Relaxed structures from a DFT study of HCl adsorbed on bare α-Al2O3(0001)

They can include metastable forms and reference structures, such as a clean host or a free molecule. Learned potentials proposed many of the starting structures, and made any amorphous part.

A slab (Al56ClHO84), relaxed in r2SCAN+rVV10 with the first 35 atoms held:
142
Lattice="12.5758 0 0 -6.2879 10.891 0 0 0 24" pbc="T T F"
Al 0.001 0 5
Al 8.085 1.556 5
Al 3.594 3.112 5
Al -0.897 4.668 5
Al 7.187 6.224 5
Al 2.696 7.78 5
Al -1.796 9.335 5
O 11.002 0.59 5.137
O 1.299 1.069 5.137
O 3.871 1.453 5.137
O 6.511 2.146 5.137
O 9.383 2.625 5.137
O -0.621 3.009 5.137
O 2.019 3.702 5.137
O 4.892 4.181 5.137
O 7.464 4.565 5.137
O -2.472 5.258 5.137
O 0.401 5.737 5.137
O 2.972 6.121 5.137
O 5.612 6.814 5.137
O -4.091 7.293 5.137
O -1.519 7.677 5.137
O 1.121 8.369 5.137
O 3.994 8.848 5.137
O 6.565 9.233 5.137
O -3.37 9.925 5.137
O -0.498 10.404 5.137
O 2.074 10.789 5.137
Al 5.391 1.038 6.002
Al 0.899 2.594 6.002
Al 8.984 4.149 6.002
Al 4.492 5.705 6.002
Al 0.001 7.261 6.002
Al -4.49 8.817 6.002
Al 3.594 10.373 6.002
Al 2.695 0.521 6.285
Al 10.777 2.072 6.284
Al 6.288 3.633 6.289
Al 1.803 5.179 6.279
Al -2.702 6.744 6.285
Al 5.397 8.297 6.284
Al 0.9 9.861 6.282
O 4.276 0.068 7.277
O 6.791 0.558 7.28
O 9.585 0.925 7.284
O -0.218 1.621 7.283
O 2.295 2.122 7.274
O 5.104 2.486 7.274
O 7.87 3.172 7.282
O 10.378 3.663 7.277
O 0.599 4.065 7.295
O 3.373 4.735 7.276
O 5.896 5.229 7.277
O 8.699 5.602 7.278
O -1.105 6.279 7.286
O 1.401 6.798 7.279
O 4.216 7.156 7.269
O 6.986 7.847 7.274
O -3.064 8.339 7.3
O -0.288 8.711 7.294
O 2.459 9.381 7.3
O 4.987 9.894 7.281
O -4.774 10.268 7.283
Al 8.075 1.557 8.184
Al 3.6 3.112 8.173
Al -0.934 4.647 8.185
Al 7.188 6.229 8.182
Al 2.738 7.758 8.155
Al -1.794 9.373 8.196
Al 6.287 10.884 8.179
Al 0.003 7.258 8.481
Al 5.389 1.055 8.6
Al 0.894 2.588 8.582
Al 8.966 4.147 8.596
Al 4.51 5.698 8.625
Al -4.487 8.813 8.6
Al 3.582 10.381 8.597
O 2.189 3.59 9.447
O 4.704 4.062 9.444
O 2.949 6.353 9.44
O 5.807 6.723 9.442
O 8.355 0.096 9.492
O 11.172 0.485 9.476
O 1.112 0.976 9.472
O 3.873 1.667 9.475
O 6.686 2.042 9.484
O 9.199 2.524 9.479
O -0.604 3.245 9.485
O 7.468 4.776 9.475
O -2.296 5.137 9.466
O 8.311 7.196 9.481
O -1.43 7.837 9.55
O 3.783 8.748 9.459
O 6.571 9.442 9.477
O -3.177 9.809 9.484
O -0.691 10.322 9.477
O 0.242 5.737 9.551
O 1.196 8.18 9.62
Al 1.857 5.137 10.405
Al 2.693 0.549 10.479
Al 10.772 2.078 10.483
Al 6.268 3.665 10.496
Al -2.736 6.724 10.521
Al 5.392 8.267 10.496
Al 0.88 9.89 10.545
Al 12.572 0.001 10.754
Al 8.077 1.574 10.764
Al 3.612 3.158 10.77
Al -0.915 4.672 10.799
Al 7.142 6.215 10.772
Al 2.77 7.795 10.751
Al -1.816 9.384 10.813
Al -0.084 7.321 11.046
O 4.081 0.014 11.648
O 9.6 1.141 11.629
O -0.395 1.539 11.617
O 2.472 2.039 11.611
O 5.109 2.713 11.637
O 7.679 3.091 11.631
O -2.035 3.562 11.641
O 0.644 4.272 11.611
O 3.215 4.714 11.554
O 6.01 5.131 11.588
O 8.678 5.803 11.638
O -1.294 6.216 11.586
O 1.522 6.701 11.648
O 4.228 7.307 11.584
O 6.786 7.754 11.628
O -2.94 8.244 11.62
O -0.288 8.935 11.612
O 2.313 9.3 11.627
O 5.16 9.783 11.616
O -4.769 10.489 11.62
O 6.959 0.478 11.655
Al 5.386 1.067 11.842
Al 0.899 2.611 11.803
Al 8.967 4.154 11.839
Al -4.508 8.829 11.816
Al 3.596 10.38 11.828
Al 4.504 5.701 12.247
H 1.654 6.379 12.549
Cl 4.283 5.725 14.371

A slab (Al56ClHO84), relaxed in r2SCAN+rVV10 with the first 35 atoms held:
142
Lattice="12.5758 0 0 -6.2879 10.891 0 0 0 24" pbc="T T F"
Al 0.001 0 5
Al 8.085 1.556 5
Al 3.594 3.112 5
Al -0.897 4.668 5
Al 7.187 6.224 5
Al 2.696 7.78 5
Al -1.796 9.335 5
O 11.002 0.59 5.137
O 1.299 1.069 5.137
O 3.871 1.453 5.137
O 6.511 2.146 5.137
O 9.383 2.625 5.137
O -0.621 3.009 5.137
O 2.019 3.702 5.137
O 4.892 4.181 5.137
O 7.464 4.565 5.137
O -2.472 5.258 5.137
O 0.401 5.737 5.137
O 2.972 6.121 5.137
O 5.612 6.814 5.137
O -4.091 7.293 5.137
O -1.519 7.677 5.137
O 1.121 8.369 5.137
O 3.994 8.848 5.137
O 6.565 9.233 5.137
O -3.37 9.925 5.137
O -0.498 10.404 5.137
O 2.074 10.789 5.137
Al 5.391 1.038 6.002
Al 0.899 2.594 6.002
Al 8.984 4.149 6.002
Al 4.492 5.705 6.002
Al 0.001 7.261 6.002
Al -4.49 8.817 6.002
Al 3.594 10.373 6.002
Al 2.696 0.516 6.285
Al 10.78 2.074 6.283
Al 6.29 3.627 6.281
Al 1.795 5.188 6.284
Al -2.692 6.743 6.283
Al 5.39 8.302 6.284
Al 0.897 9.856 6.285
O 4.272 0.067 7.283
O 6.79 0.564 7.277
O 9.594 0.937 7.279
O -0.215 1.618 7.282
O 2.297 2.112 7.28
O 5.099 2.495 7.281
O 7.873 3.179 7.275
O 10.389 3.674 7.28
O 0.614 4.044 7.281
O 3.383 4.728 7.286
O 5.893 5.231 7.288
O 8.701 5.604 7.276
O -1.108 6.282 7.28
O 1.412 6.78 7.29
O 4.202 7.154 7.287
O 6.964 7.838 7.288
O -3.093 8.338 7.281
O -0.286 8.705 7.274
O 2.479 9.4 7.278
O 4.993 9.897 7.28
O -4.783 10.266 7.281
Al 12.573 0 8.179
Al 8.083 1.559 8.172
Al 3.587 3.098 8.162
Al -0.891 4.668 8.178
Al 7.201 6.227 8.175
Al 2.695 7.794 8.182
Al -1.793 9.333 8.173
Al 5.388 1.024 8.615
Al 0.891 2.586 8.59
Al 9.003 4.148 8.576
Al 4.49 5.704 8.554
Al -0.001 7.26 8.59
Al -4.492 8.823 8.592
Al 3.587 10.382 8.589
O -0.685 10.279 9.441
O 8.359 0.114 9.467
O 11.172 0.484 9.476
O 1.117 0.973 9.484
O 3.888 1.687 9.493
O 6.682 2.055 9.451
O 9.19 2.538 9.478
O -0.616 3.216 9.479
O 2.192 3.589 9.468
O 4.717 4.084 9.497
O 7.485 4.784 9.452
O -2.297 5.148 9.477
O 0.219 5.637 9.479
O 3.013 6.304 9.516
O 5.756 6.682 9.515
O 8.287 7.195 9.478
O -1.514 7.875 9.475
O 1.299 8.252 9.478
O 3.801 8.76 9.47
O 6.567 9.44 9.481
O -3.201 9.815 9.474
Al 6.34 3.64 10.365
Al 2.717 0.511 10.5
Al 10.764 2.073 10.476
Al 1.785 5.179 10.489
Al -2.693 6.746 10.477
Al 5.379 8.324 10.489
Al 0.871 9.877 10.475
Al 3.556 3.088 10.728
Al 0.002 0.009 10.76
Al 8.042 1.542 10.763
Al -0.903 4.665 10.76
Al 7.185 6.224 10.773
Al 2.677 7.807 10.77
Al -1.796 9.352 10.75
Al 4.473 5.737 11.497
O 6.902 0.457 11.575
O 9.578 1.149 11.622
O -0.411 1.527 11.629
O 2.465 2.004 11.633
O 7.655 3.091 11.602
O -2.026 3.558 11.626
O 0.619 4.243 11.628
O 3.212 4.608 11.614
O 6.038 5.067 11.589
O 8.699 5.795 11.623
O -1.299 6.189 11.626
O 1.568 6.671 11.622
O 4.204 7.398 11.62
O 6.784 7.749 11.629
O -2.921 8.229 11.614
O -0.285 8.918 11.625
O 2.28 9.328 11.623
O 5.156 9.804 11.626
O -4.77 10.474 11.63
O -2.171 10.879 11.59
O 5.113 2.625 11.709
Al 0.889 2.586 11.808
Al 8.974 4.136 11.782
Al -0.007 7.263 11.794
Al -4.492 8.818 11.8
Al 3.58 10.388 11.806
Al 5.403 0.873 12.313
H 5.269 3.208 12.469
Cl 5.409 1.122 14.419

A slab (Al56ClHO84), relaxed in r2SCAN+rVV10 with the first 35 atoms held:
142
Lattice="12.5758 0 0 -6.2879 10.891 0 0 0 24" pbc="T T F"
Al 0.001 0 5
Al 8.085 1.556 5
Al 3.594 3.112 5
Al -0.897 4.668 5
Al 7.187 6.224 5
Al 2.696 7.78 5
Al -1.796 9.335 5
O 11.002 0.59 5.137
O 1.299 1.069 5.137
O 3.871 1.453 5.137
O 6.511 2.146 5.137
O 9.383 2.625 5.137
O -0.621 3.009 5.137
O 2.019 3.702 5.137
O 4.892 4.181 5.137
O 7.464 4.565 5.137
O -2.472 5.258 5.137
O 0.401 5.737 5.137
O 2.972 6.121 5.137
O 5.612 6.814 5.137
O -4.091 7.293 5.137
O -1.519 7.677 5.137
O 1.121 8.369 5.137
O 3.994 8.848 5.137
O 6.565 9.233 5.137
O -3.37 9.925 5.137
O -0.498 10.404 5.137
O 2.074 10.789 5.137
Al 5.391 1.038 6.002
Al 0.899 2.594 6.002
Al 8.984 4.149 6.002
Al 4.492 5.705 6.002
Al 0.001 7.261 6.002
Al -4.49 8.817 6.002
Al 3.594 10.373 6.002
Al 2.692 0.52 6.281
Al 10.782 2.075 6.285
Al 6.291 3.633 6.284
Al 1.795 5.188 6.284
Al -2.695 6.74 6.283
Al 5.39 8.299 6.283
Al 0.902 9.852 6.284
O 4.279 0.061 7.288
O 6.791 0.565 7.287
O 9.598 0.934 7.278
O -0.211 1.619 7.278
O 2.307 2.117 7.281
O 5.099 2.487 7.286
O 7.862 3.168 7.29
O 10.377 3.676 7.274
O 0.617 4.048 7.282
O 3.376 4.735 7.28
O 5.891 5.227 7.281
O 8.691 5.599 7.28
O -1.112 6.29 7.281
O 1.402 6.79 7.281
O 4.204 7.158 7.282
O 6.971 7.838 7.28
O -3.09 8.334 7.276
O -0.286 8.721 7.288
O 2.482 9.399 7.28
O 4.998 9.895 7.279
O -4.776 10.264 7.275
Al 0.004 0.001 8.172
Al 8.098 1.55 8.182
Al 3.585 3.125 8.161
Al -0.901 4.667 8.173
Al 7.184 6.218 8.178
Al 2.697 7.783 8.179
Al -1.8 9.322 8.174
Al 5.391 1.04 8.553
Al 0.888 2.603 8.615
Al 8.983 4.151 8.589
Al 4.49 5.716 8.59
Al 0.007 7.26 8.591
Al -4.501 8.801 8.576
Al 3.606 10.375 8.588
O -0.636 3.235 9.441
O 8.382 0.109 9.471
O 11.191 0.484 9.468
O 1.134 0.967 9.452
O 3.874 1.654 9.498
O 6.649 2.018 9.517
O 9.192 2.53 9.478
O 2.212 3.57 9.493
O 4.708 4.088 9.468
O 7.468 4.772 9.479
O -2.303 5.154 9.475
O 0.22 5.645 9.474
O 2.98 6.327 9.484
O 5.789 6.706 9.479
O 8.302 7.196 9.477
O -1.504 7.897 9.479
O 1.299 8.264 9.481
O 3.816 8.754 9.477
O 6.587 9.444 9.479
O -3.192 9.797 9.452
O -0.684 10.346 9.515
Al 2.678 0.47 10.365
Al 10.814 2.088 10.475
Al 6.288 3.646 10.489
Al 1.78 5.172 10.499
Al -2.692 6.74 10.476
Al 5.397 8.313 10.476
Al 0.927 9.851 10.489
Al 3.592 3.157 10.728
Al -0.883 4.66 10.75
Al 0.01 0.045 10.763
Al 8.118 1.559 10.77
Al 7.187 6.23 10.76
Al 2.702 7.774 10.76
Al -1.794 9.337 10.773
Al 5.427 1.038 11.495
O 4.064 0.017 11.589
O 7 0.44 11.62
O 9.634 1.143 11.623
O -0.36 1.575 11.575
O 5.08 2.695 11.613
O 7.689 3.087 11.622
O -2.014 3.568 11.625
O 0.626 4.221 11.591
O 3.198 4.644 11.633
O 6.061 5.123 11.627
O 8.706 5.811 11.626
O -1.293 6.196 11.614
O 1.575 6.675 11.63
O 4.223 7.373 11.629
O 6.79 7.755 11.626
O -2.924 8.24 11.623
O -0.273 8.922 11.629
O 2.32 9.304 11.626
O 5.19 9.802 11.622
O -4.744 10.497 11.603
O 2.413 2.04 11.709
Al 8.989 4.155 11.793
Al 4.491 5.717 11.807
Al 0.002 7.262 11.799
Al -4.498 8.832 11.781
Al 3.614 10.377 11.805
Al 0.751 2.665 12.312
H 2.839 1.616 12.47
Cl 0.967 2.533 14.419

A slab (Al56ClHO84), relaxed in r2SCAN+rVV10 with the first 35 atoms held:
142
Lattice="12.5758 0 0 -6.2879 10.891 0 0 0 24" pbc="T T F"
Al 0.001 0 5
Al 8.085 1.556 5
Al 3.594 3.112 5
Al -0.897 4.668 5
Al 7.187 6.224 5
Al 2.696 7.78 5
Al -1.796 9.335 5
O 11.002 0.59 5.137
O 1.299 1.069 5.137
O 3.871 1.453 5.137
O 6.511 2.146 5.137
O 9.383 2.625 5.137
O -0.621 3.009 5.137
O 2.019 3.702 5.137
O 4.892 4.181 5.137
O 7.464 4.565 5.137
O -2.472 5.258 5.137
O 0.401 5.737 5.137
O 2.972 6.121 5.137
O 5.612 6.814 5.137
O -4.091 7.293 5.137
O -1.519 7.677 5.137
O 1.121 8.369 5.137
O 3.994 8.848 5.137
O 6.565 9.233 5.137
O -3.37 9.925 5.137
O -0.498 10.404 5.137
O 2.074 10.789 5.137
Al 5.391 1.038 6.002
Al 0.899 2.594 6.002
Al 8.984 4.149 6.002
Al 4.492 5.705 6.002
Al 0.001 7.261 6.002
Al -4.49 8.817 6.002
Al 3.594 10.373 6.002
Al 2.688 0.52 6.285
Al 10.787 2.074 6.284
Al 6.29 3.638 6.283
Al 1.797 5.189 6.286
Al -2.697 6.74 6.284
Al 5.39 8.301 6.289
Al 0.904 9.846 6.279
O 4.285 0.056 7.287
O 6.791 0.575 7.279
O 9.605 0.932 7.269
O -0.2 1.623 7.274
O 2.326 2.116 7.3
O 5.102 2.488 7.294
O 7.848 3.157 7.3
O 10.377 3.671 7.281
O 0.615 4.045 7.283
O 3.378 4.736 7.277
O 5.893 5.226 7.28
O 8.686 5.593 7.284
O -1.116 6.289 7.283
O 1.397 6.789 7.274
O 4.205 7.153 7.274
O 6.971 7.84 7.282
O -3.096 8.331 7.277
O -0.299 8.732 7.294
O 2.475 9.402 7.276
O 4.998 9.896 7.277
O -4.775 10.269 7.278
Al 0.002 0.005 8.182
Al 8.127 1.534 8.155
Al 3.596 3.15 8.196
Al -0.899 4.661 8.179
Al 7.177 6.224 8.184
Al 2.702 7.78 8.174
Al -1.832 9.314 8.185
Al 5.393 1.035 8.482
Al 0.902 2.59 8.6
Al 8.971 4.158 8.597
Al 4.491 5.723 8.6
Al -0.004 7.256 8.582
Al -4.509 8.815 8.597
Al 3.612 10.365 8.625
O 8.339 0.131 9.441
O 11.196 0.5 9.442
O 1.291 8.257 9.447
O 3.806 8.73 9.444
O 1.125 0.973 9.481
O 3.959 1.615 9.549
O 9.172 2.525 9.459
O -0.616 3.218 9.477
O 2.212 3.586 9.484
O 4.699 4.099 9.477
O 7.457 4.764 9.492
O -2.302 5.153 9.476
O 0.214 5.644 9.473
O 2.975 6.335 9.475
O 5.788 6.71 9.484
O 8.301 7.192 9.479
O -1.502 7.912 9.485
O 6.57 9.444 9.475
O -3.194 9.805 9.466
O 6.584 1.956 9.622
O -0.656 10.403 9.55
Al 0.958 9.804 10.405
Al 2.654 0.501 10.521
Al 10.782 2.044 10.496
Al 6.269 3.668 10.546
Al 1.795 5.217 10.479
Al -2.702 6.746 10.483
Al 5.37 8.333 10.496
Al 8.16 1.573 10.751
Al 3.574 3.161 10.813
Al -0.903 4.669 10.754
Al 7.179 6.242 10.764
Al 2.714 7.826 10.771
Al -1.813 9.34 10.799
Al 6.244 10.883 10.772
Al 5.306 1.099 11.049
O 6.912 0.478 11.649
O 9.617 1.084 11.583
O -0.4 1.531 11.628
O 2.45 2.021 11.62
O 5.102 2.713 11.613
O 7.703 3.077 11.627
O -2.027 3.56 11.615
O 0.62 4.265 11.62
O 3.182 4.681 11.648
O 8.702 5.809 11.629
O -1.294 6.207 11.617
O 1.573 6.707 11.612
O 4.211 7.381 11.637
O 6.781 7.759 11.631
O -2.933 8.23 11.641
O -0.254 8.94 11.611
O 2.317 9.382 11.555
O 5.111 9.799 11.588
O -4.796 10.471 11.638
O -2.192 10.884 11.586
O 6.061 5.146 11.656
Al 0.882 2.606 11.816
Al 8.986 4.157 11.828
Al 4.488 5.735 11.842
Al 0.001 7.278 11.804
Al -4.506 8.822 11.839
Al 3.605 10.37 12.247
H 7.044 0.158 12.552
Cl 3.378 10.4 14.372

A slab (Al56ClHO84), relaxed in r2SCAN+rVV10 with the first 35 atoms held:
142
Lattice="12.5758 0 0 -6.2879 10.891 0 0 0 24" pbc="T T F"
Al 0.001 0 5
Al 8.085 1.556 5
Al 3.594 3.112 5
Al -0.897 4.668 5
Al 7.187 6.224 5
Al 2.696 7.78 5
Al -1.796 9.335 5
O 11.002 0.59 5.137
O 1.299 1.069 5.137
O 3.871 1.453 5.137
O 6.511 2.146 5.137
O 9.383 2.625 5.137
O -0.621 3.009 5.137
O 2.019 3.702 5.137
O 4.892 4.181 5.137
O 7.464 4.565 5.137
O -2.472 5.258 5.137
O 0.401 5.737 5.137
O 2.972 6.121 5.137
O 5.612 6.814 5.137
O -4.091 7.293 5.137
O -1.519 7.677 5.137
O 1.121 8.369 5.137
O 3.994 8.848 5.137
O 6.565 9.233 5.137
O -3.37 9.925 5.137
O -0.498 10.404 5.137
O 2.074 10.789 5.137
Al 5.391 1.038 6.002
Al 0.899 2.594 6.002
Al 8.984 4.149 6.002
Al 4.492 5.705 6.002
Al 0.001 7.261 6.002
Al -4.49 8.817 6.002
Al 3.594 10.373 6.002
Al 2.698 0.518 6.288
Al 10.786 2.07 6.282
Al 6.279 3.631 6.279
Al 1.799 5.186 6.285
Al -2.689 6.749 6.285
Al 5.39 8.303 6.284
Al 0.895 9.849 6.284
O 4.276 0.06 7.277
O 6.785 0.552 7.269
O 9.59 0.961 7.3
O -0.216 1.62 7.28
O 2.296 2.118 7.274
O 5.11 2.492 7.276
O 7.882 3.168 7.279
O 10.384 3.674 7.294
O 0.617 4.044 7.277
O 3.386 4.732 7.274
O 5.917 5.23 7.295
O 8.686 5.598 7.286
O -1.126 6.264 7.3
O 1.4 6.781 7.283
O 4.209 7.159 7.283
O 6.967 7.852 7.277
O -3.09 8.337 7.278
O -0.29 8.698 7.274
O 2.483 9.405 7.281
O 4.992 9.909 7.284
O -4.779 10.27 7.282
Al 0.006 0.009 8.184
Al 8.046 1.53 8.155
Al 3.591 3.107 8.173
Al -0.866 4.647 8.196
Al 7.187 6.266 8.185
Al 2.691 7.785 8.179
Al -1.792 9.332 8.182
Al 8.98 4.148 8.482
Al 5.375 1.026 8.625
Al 0.915 2.586 8.6
Al 4.49 5.712 8.582
Al -0.004 7.26 8.6
Al -4.483 8.833 8.596
Al 3.607 10.379 8.597
O 3.862 1.675 9.444
O 6.723 2.05 9.44
O 4.71 4.09 9.447
O -0.673 10.281 9.442
O 8.38 0.131 9.459
O 11.177 0.497 9.492
O 1.121 0.969 9.484
O -0.596 3.218 9.477
O 2.203 3.593 9.475
O -2.377 5.1 9.55
O 0.204 5.627 9.484
O 2.985 6.329 9.473
O 5.808 6.681 9.485
O 8.293 7.2 9.466
O -1.516 7.876 9.481
O 1.299 8.26 9.477
O 3.818 8.753 9.476
O 6.57 9.442 9.479
O -3.19 9.815 9.475
O 9.182 2.655 9.62
O 7.543 4.703 9.551
Al 6.216 3.604 10.405
Al 2.736 0.519 10.496
Al 10.821 2.073 10.545
Al 1.825 5.173 10.479
Al -2.689 6.788 10.521
Al 5.398 8.304 10.483
Al 0.872 9.868 10.496
Al 8.062 1.484 10.751
Al 3.625 3.073 10.771
Al -0.846 4.661 10.813
Al 7.199 6.236 10.799
Al 2.699 7.783 10.754
Al -1.78 9.378 10.772
Al -6.268 10.889 10.764
Al 9.078 4.192 11.046
O 4.134 0.01 11.588
O 6.91 0.465 11.583
O 9.593 1.127 11.627
O 2.491 1.999 11.637
O 5.171 2.639 11.555
O 7.738 3.112 11.648
O -1.997 3.562 11.613
O 0.667 4.239 11.648
O 3.226 4.62 11.612
O 6.074 5.086 11.611
O 8.726 5.793 11.586
O -1.27 6.204 11.62
O 1.588 6.666 11.62
O 4.227 7.353 11.617
O 6.798 7.761 11.641
O -2.906 8.255 11.638
O -0.27 8.918 11.628
O 2.301 9.311 11.616
O 5.172 9.787 11.629
O -4.755 10.476 11.631
O -0.37 1.514 11.655
Al 0.927 2.582 11.842
Al 4.507 5.696 11.803
Al 0.021 7.27 11.816
Al -4.478 8.828 11.84
Al 3.599 10.367 11.828
Al 5.382 1.029 12.247
H 7.393 3.157 12.549
Cl 5.516 1.205 14.371

A slab (Al56ClHO84), relaxed in r2SCAN+rVV10 with the first 35 atoms held:
142
Lattice="12.5758 0 0 -6.2879 10.891 0 0 0 24" pbc="T T F"
Al 0.001 0 5
Al 8.085 1.556 5
Al 3.594 3.112 5
Al -0.897 4.668 5
Al 7.187 6.224 5
Al 2.696 7.78 5
Al -1.796 9.335 5
O 11.002 0.59 5.137
O 1.299 1.069 5.137
O 3.871 1.453 5.137
O 6.511 2.146 5.137
O 9.383 2.625 5.137
O -0.621 3.009 5.137
O 2.019 3.702 5.137
O 4.892 4.181 5.137
O 7.464 4.565 5.137
O -2.472 5.258 5.137
O 0.401 5.737 5.137
O 2.972 6.121 5.137
O 5.612 6.814 5.137
O -4.091 7.293 5.137
O -1.519 7.677 5.137
O 1.121 8.369 5.137
O 3.994 8.848 5.137
O 6.565 9.233 5.137
O -3.37 9.925 5.137
O -0.498 10.404 5.137
O 2.074 10.789 5.137
Al 5.391 1.038 6.002
Al 0.899 2.594 6.002
Al 8.984 4.149 6.002
Al 4.492 5.705 6.002
Al 0.001 7.261 6.002
Al -4.49 8.817 6.002
Al 3.594 10.373 6.002
Al 2.695 0.522 6.289
Al 10.785 2.067 6.279
Al 6.281 3.632 6.286
Al 1.804 5.186 6.284
Al -2.693 6.75 6.283
Al 5.39 8.3 6.286
Al 0.896 9.851 6.284
O 4.277 0.061 7.282
O 6.785 0.552 7.277
O 9.582 0.953 7.295
O -0.22 1.623 7.276
O 2.304 2.117 7.277
O 5.107 2.49 7.278
O 7.878 3.168 7.287
O 10.384 3.686 7.279
O 0.622 4.044 7.269
O 3.393 4.735 7.274
O 5.919 5.228 7.3
O 8.695 5.6 7.294
O -1.134 6.269 7.3
O 1.394 6.783 7.282
O 4.209 7.157 7.283
O 6.971 7.848 7.277
O -3.09 8.337 7.28
O -0.296 8.704 7.284
O 2.477 9.401 7.283
O 4.99 9.901 7.275
O -4.777 10.265 7.274
Al 0.007 0.001 8.174
Al 8.049 1.535 8.185
Al 3.595 3.117 8.182
Al -0.856 4.647 8.156
Al 7.189 6.262 8.196
Al 2.694 7.773 8.179
Al -1.806 9.336 8.184
Al 8.986 4.147 8.481
Al 5.373 1.036 8.597
Al 0.917 2.586 8.625
Al 4.496 5.701 8.6
Al -0.011 7.269 8.597
Al -4.492 8.835 8.6
Al 3.59 10.368 8.583
O 11.172 0.478 9.448
O 1.111 0.951 9.444
O -0.644 3.242 9.441
O 2.214 3.612 9.443
O 8.379 0.133 9.486
O 3.876 1.665 9.475
O 6.687 2.026 9.466
O 4.718 4.084 9.481
O 0.19 5.636 9.46
O 2.978 6.33 9.478
O 5.806 6.697 9.484
O 8.293 7.21 9.477
O -1.526 7.876 9.492
O 1.292 8.264 9.476
O 3.807 8.756 9.473
O 6.568 9.447 9.476
O -3.195 9.821 9.484
O -0.681 10.304 9.479
O 9.225 2.625 9.552
O 7.553 4.726 9.55
O -2.397 5.069 9.62
Al 10.84 2.025 10.407
Al 2.675 0.553 10.496
Al 6.247 3.612 10.521
Al 1.8 5.156 10.496
Al -2.713 6.779 10.545
Al 5.388 8.329 10.479
Al 0.891 9.857 10.483
Al 0.02 0.046 10.771
Al 8.069 1.56 10.8
Al 3.55 3.104 10.772
Al -0.822 4.684 10.751
Al 7.167 6.272 10.814
Al 2.691 7.781 10.755
Al -1.803 9.353 10.764
Al 8.899 4.209 11.046
O 6.949 0.45 11.642
O 9.627 1.16 11.612
O -0.377 1.602 11.556
O 2.417 2.019 11.588
O 5.085 2.691 11.638
O 7.689 3.105 11.586
O -2.071 3.589 11.649
O 0.635 4.196 11.584
O 3.193 4.643 11.629
O 6.043 5.133 11.62
O 8.696 5.824 11.612
O -1.28 6.188 11.628
O 1.567 6.672 11.616
O 4.214 7.377 11.621
O 6.776 7.793 11.649
O -0.28 8.92 11.63
O 2.3 9.319 11.617
O 5.167 9.818 11.613
O -4.771 10.492 11.637
O -2.202 10.87 11.632
O -2.921 8.257 11.656
Al 5.375 1.043 11.84
Al 4.475 5.718 11.817
Al 0.003 7.268 11.828
Al -4.494 8.846 11.842
Al 3.594 10.389 11.804
Al 0.912 2.59 12.248
H 10.635 3.272 12.552
Cl 0.691 2.619 14.373

A slab (Al56ClHO84), relaxed in r2SCAN+rVV10 with the first 35 atoms held:
142
Lattice="12.5758 0 0 -6.2879 10.891 0 0 0 24" pbc="T T F"
Al 0 0 5
Al 8.09 1.56 5
Al 3.59 3.11 5
Al -0.9 4.67 5
Al 7.19 6.22 5
Al 2.7 7.78 5
Al -1.8 9.34 5
O 11 0.59 5.14
O 1.3 1.07 5.14
O 3.87 1.45 5.14
O 6.51 2.15 5.14
O 9.38 2.62 5.14
O -0.62 3.01 5.14
O 2.02 3.7 5.14
O 4.89 4.18 5.14
O 7.46 4.57 5.14
O -2.47 5.26 5.14
O 0.4 5.74 5.14
O 2.97 6.12 5.14
O 5.61 6.81 5.14
O -4.09 7.29 5.14
O -1.52 7.68 5.14
O 1.12 8.37 5.14
O 3.99 8.85 5.14
O 6.56 9.23 5.14
O -3.37 9.93 5.14
O -0.5 10.4 5.14
O 2.07 10.79 5.14
Al 5.39 1.04 6
Al 0.9 2.59 6
Al 8.98 4.15 6
Al 4.49 5.7 6
Al 0 7.26 6
Al -4.49 8.82 6
Al 3.59 10.37 6
Al 2.694 0.518 6.296
Al 10.783 2.066 6.29
Al 6.279 3.628 6.288
Al 1.799 5.185 6.289
Al -2.689 6.753 6.284
Al 5.387 8.302 6.288
Al 0.895 9.852 6.288
O 4.279 0.066 7.276
O 6.785 0.558 7.278
O 9.581 0.956 7.301
O -0.217 1.62 7.279
O 2.302 2.117 7.283
O 5.104 2.491 7.282
O 7.871 3.175 7.294
O 10.385 3.683 7.286
O 0.622 4.044 7.277
O 3.389 4.726 7.285
O 5.917 5.217 7.303
O 8.683 5.594 7.279
O -1.124 6.265 7.296
O 1.4 6.779 7.286
O 4.208 7.15 7.282
O 6.967 7.852 7.27
O -3.091 8.335 7.277
O -0.289 8.705 7.277
O 2.477 9.401 7.285
O 4.982 9.905 7.275
O -4.782 10.272 7.277
Al 8.05 1.539 8.197
Al 3.597 3.103 8.186
Al -0.862 4.647 8.185
Al 7.184 6.271 8.157
Al 2.701 7.781 8.18
Al -1.799 9.341 8.175
Al 6.282 10.89 8.183
Al 8.984 4.153 8.481
Al 5.375 1.028 8.6
Al 0.908 2.579 8.597
Al 4.49 5.691 8.597
Al 0.007 7.26 8.582
Al -4.494 8.836 8.625
Al 3.594 10.377 8.6
O 8.295 7.157 9.441
O -1.508 7.88 9.448
O 6.545 9.447 9.443
O -3.175 9.822 9.445
O 8.364 0.123 9.485
O 11.171 0.488 9.481
O 1.112 0.968 9.475
O 3.872 1.658 9.485
O 6.677 2.021 9.477
O 9.198 2.622 9.549
O -0.607 3.222 9.466
O 2.197 3.593 9.48
O 4.722 4.077 9.493
O 0.187 5.634 9.486
O 2.977 6.321 9.477
O 5.804 6.682 9.46
O 1.294 8.254 9.474
O 3.809 8.749 9.478
O -0.685 10.3 9.477
O 7.59 4.725 9.621
O -2.394 5.121 9.551
Al -2.682 6.82 10.405
Al 2.675 0.485 10.497
Al 10.815 2.048 10.521
Al 6.265 3.596 10.546
Al 1.797 5.178 10.484
Al 5.415 8.316 10.497
Al 0.872 9.837 10.48
Al 8.052 1.515 10.814
Al 3.581 3.097 10.765
Al -0.894 4.652 10.8
Al 7.135 6.282 10.752
Al 2.696 7.775 10.756
Al -1.847 9.329 10.772
Al -6.259 10.858 10.772
Al 8.972 4.047 11.047
O 6.931 0.416 11.649
O 9.601 1.112 11.62
O -0.382 1.503 11.638
O 2.466 1.994 11.633
O 7.676 3.063 11.613
O -2.042 3.551 11.586
O 0.627 4.237 11.642
O 3.194 4.632 11.631
O 6.06 5.133 11.628
O 8.707 5.748 11.649
O -1.327 6.201 11.612
O 1.56 6.668 11.618
O 4.218 7.357 11.617
O 6.829 7.788 11.585
O -2.996 8.207 11.556
O -0.307 8.901 11.613
O 2.284 9.296 11.622
O 5.163 9.78 11.629
O -4.754 10.42 11.588
O -2.21 10.848 11.638
O 5.089 2.677 11.657
Al 5.365 1.02 11.843
Al 0.901 2.578 11.84
Al 4.484 5.704 11.829
Al -0.015 7.253 11.803
Al 3.59 10.352 11.817
Al -4.495 8.831 12.248
H 8.922 6.023 12.55
Cl -4.41 8.64 14.373
